Relaxed structures: P-6m2 InSe(0001) on Cmcm Al2TiO5(010)

5 cells of InSe(0001) on 2 of Al2TiO5(010), with [10-10] along [100]; the film is strained by +3.0% and −4.2% in the plane and +0.5% along its normal. The learned potential PET-MAD placed the film on the substrate, for up to three pairs of terminations. DFT then relaxed up to 6 Å on each side of the interface, with the rest of the substrate held and the rest of the film rigid, and the same atoms of each slab alone.

The strained slab of P-6m2 InSe(0001) alone (40 In and 40 Se atoms), relaxed in r2SCAN+rVV10:
80
Lattice="-7.1802 0 0 -3.5901 -9.6411 0 0 0 44.8" pbc="T T F"
Se -5.353 -8.279 6.995
Se -8.943 -6.352 6.995
Se -5.354 -4.424 6.996
Se -1.764 -2.494 6.996
Se -5.354 -0.567 6.996
In -7.688 -8.28 8.276
In -4.097 -6.351 8.276
In -7.688 -4.423 8.276
In -4.099 -2.495 8.276
In -0.508 -0.566 8.276
In -7.681 -8.277 11.068
In -4.091 -6.348 11.069
In -7.681 -4.42 11.069
In -4.091 -2.492 11.068
In -0.501 -0.564 11.068
Se -5.349 -8.276 12.346
Se -8.939 -6.348 12.346
Se -5.349 -4.419 12.346
Se -1.759 -2.491 12.346
Se -5.349 -0.563 12.346
Se -7.713 -8.271 15.486
Se -4.123 -6.343 15.486
Se -7.713 -4.415 15.486
Se -4.123 -2.487 15.486
Se -0.533 -0.558 15.486
In -10.05 -8.271 16.766
In -6.46 -6.343 16.766
In -2.87 -4.415 16.766
In -6.46 -2.487 16.766
In -2.87 -0.558 16.766
In -10.048 -8.276 19.553
In -6.458 -6.348 19.553
In -2.868 -4.42 19.553
In -6.458 -2.491 19.553
In -2.868 -0.563 19.553
Se -7.711 -8.275 20.832
Se -4.121 -6.347 20.832
Se -7.711 -4.418 20.832
Se -4.121 -2.49 20.832
Se -0.531 -0.562 20.832
Se -5.35 -8.273 23.975
Se -8.94 -6.345 23.975
Se -5.35 -4.417 23.975
Se -1.76 -2.488 23.975
Se -5.35 -0.56 23.975
In -7.683 -8.273 25.251
In -4.093 -6.345 25.251
In -7.683 -4.417 25.251
In -4.093 -2.488 25.251
In -0.503 -0.56 25.251
In -7.682 -8.277 28.038
In -4.092 -6.348 28.038
In -7.682 -4.42 28.038
In -4.092 -2.492 28.038
In -0.502 -0.564 28.038
Se -5.349 -8.276 29.315
Se -8.939 -6.348 29.315
Se -5.349 -4.419 29.315
Se -1.759 -2.491 29.315
Se -5.349 -0.563 29.315
Se -7.713 -8.271 32.456
Se -4.123 -6.343 32.456
Se -7.713 -4.415 32.456
Se -4.123 -2.487 32.456
Se -0.533 -0.558 32.456
In -10.05 -8.271 33.735
In -6.46 -6.343 33.735
In -2.87 -4.415 33.735
In -6.46 -2.487 33.735
In -2.87 -0.558 33.735
In -10.049 -8.275 36.527
In -6.459 -6.346 36.527
In -2.869 -4.418 36.527
In -6.459 -2.49 36.527
In -2.869 -0.562 36.527
Se -7.716 -8.276 37.805
Se -4.126 -6.348 37.805
Se -7.716 -4.42 37.805
Se -4.126 -2.491 37.805
Se -0.536 -0.563 37.805
